Relaxed crystal structures

C3Se2Cl4 (P21/m), relaxed in r2SCAN+rVV10:
{"group": "P2_1/m", "cell": {"a": 5.323, "b": 8.58, "c": 8.321, "beta": 91.19}, "sites": [["C", "2e", 0.1191, 0.25, 0.3253], ["C", "4f", 0.0213, 0.1103, 0.2661], ["Se", "4f", 0.248, 0.6136, 0.879], ["Cl", "2e", 0.3349, 0.25, 0.9028], ["Cl", "2e", 0.3554, 0.25, 0.4687], ["Cl", "4f", 0.1521, 0.5616, 0.318]]}

C3N3Cl3 (C2/c), relaxed in r2SCAN+rVV10:
{"group": "C2/c", "cell": {"a": 12.809, "b": 7.344, "c": 6.875, "beta": 110.15}, "sites": [["C", "4e", 0, 0.9798, 0.25], ["Cl", "4e", 0, 0.2135, 0.25], ["N", "4e", 0, 0.6196, 0.25], ["C", "8f", 0.0871, 0.7186, 0.2523], ["Cl", "8f", 0.2022, 0.603, 0.2502], ["N", "8f", 0.0933, 0.8993, 0.2539]]}

(CNCl)(CCl4) (P21/m), relaxed in r2SCAN+rVV10:
{"group": "P2_1/m", "cell": {"a": 5.721, "b": 7.236, "c": 9.461, "beta": 111.97}, "sites": [["Cl", "2e", 0.7914, 0.25, 0.9702], ["C", "2e", 0.5033, 0.25, 0.9595], ["N", "2e", 0.295, 0.25, 0.9496], ["C", "2e", 0.6207, 0.25, 0.396], ["Cl", "2e", 0.7634, 0.25, 0.5975], ["Cl", "2e", 0.2896, 0.25, 0.3399], ["Cl", "4f", 0.7174, 0.0504, 0.3232]]}

CNCl3 (Pnma), relaxed in r2SCAN+rVV10:
{"group": "Pnma", "cell": {"a": 7.435, "b": 6.229, "c": 10.156}, "sites": [["N", "4c", 0.6781, 0.25, 0.3712], ["C", "4c", 0.6962, 0.25, 0.4952], ["Cl", "4c", 0.8687, 0.25, 0.278], ["Cl", "4c", 0.8915, 0.25, 0.5846], ["Cl", "4c", 0.504, 0.25, 0.588]]}

(CNCl)4(CCl4) (P-4), relaxed in r2SCAN+rVV10:
{"group": "P-4", "cell": {"a": 8.133, "c": 5.653}, "sites": [["C", "1a", 0, 0, 0], ["Cl", "4h", 0.1772, 0.0143, 0.8184], ["Cl", "4h", 0.5041, 0.2218, 0.1483], ["C", "4h", 0.5033, 0.2199, 0.4335], ["N", "4h", 0.5025, 0.2176, 0.6385]]}

(CNCl)2(C2Cl4) (P-1), relaxed in r2SCAN+rVV10:
{"group": "P-1", "cell": {"a": 5.702, "b": 6.397, "c": 9.674, "alpha": 104.73, "beta": 126.92, "gamma": 90.16}, "sites": [["Cl", "2i", 0.2139, 0.2819, 0.064], ["C", "2i", 0.4632, 0.2641, 0.0338], ["N", "2i", 0.6382, 0.25, 0.0087], ["C", "2i", 0.9478, 0.043, 0.5452], ["Cl", "2i", 0.9346, 0.3164, 0.5975], ["Cl", "2i", 0.8238, 0.8857, 0.6161]]}

(CNCl)4(CCl4) (I-4), relaxed in r2SCAN+rVV10:
{"group": "I-4", "cell": {"a": 11.693, "c": 5.623}, "sites": [["C", "2a", 0, 0, 0], ["Cl", "8g", 0.0637, 0.1056, 0.1828], ["Cl", "8g", 0.1454, 0.3649, 0.4049], ["C", "8g", 0.1454, 0.3642, 0.6917], ["N", "8g", 0.1461, 0.3639, 0.8978]]}

(CNCl)3(CCl4) (R3), relaxed in r2SCAN+rVV10:
{"group": "R3", "cell": {"a": 14.967, "c": 5.624}, "sites": [["C", "3a", 0, 0, 0], ["Cl", "3a", 0, 0, 0.3145], ["Cl", "9b", 0.1283, 0.0527, 0.895], ["N", "9b", 0.3663, 0.2187, -0.0699], ["C", "9b", 0.3621, 0.2157, 0.1358], ["Cl", "9b", 0.3559, 0.2111, 0.4225]]}

(CNCl)4(C2Cl6) (P-1), relaxed in r2SCAN+rVV10:
{"group": "P-1", "cell": {"a": 8.087, "b": 8.938, "c": 5.886, "alpha": 101.4, "beta": 88.08, "gamma": 91.51}, "sites": [["C", "2i", -0.0006, 0.0029, 0.1344], ["Cl", "2i", 0.1697, 0.9009, 0.2015], ["Cl", "2i", 0.0148, 0.1954, 0.2822], ["Cl", "2i", 0.8122, 0.9187, 0.2184], ["Cl", "2i", 0.4962, 0.2119, 0.2022], ["C", "2i", 0.5056, 0.2175, 0.4767], ["N", "2i", 0.5116, 0.2215, 0.6744], ["Cl", "2i", 0.2305, 0.4917, 1.0065], ["C", "2i", 0.2267, 0.4881, 0.7313], ["N", "2i", 0.225, 0.487, 0.5341]]}

C2N2Cl4 (P21/c), relaxed in r2SCAN+rVV10:
{"group": "P2_1/c", "cell": {"a": 3.7, "b": 11.947, "c": 7.206, "beta": 104.61}, "sites": [["C", "4e", 0.0258, 0.0475, 0.9385], ["N", "4e", 0.2187, 0.1312, 1.0183], ["Cl", "4e", 0.266, 0.2395, 0.876], ["Cl", "4e", 0.8187, 0.0343, 0.6982]]}
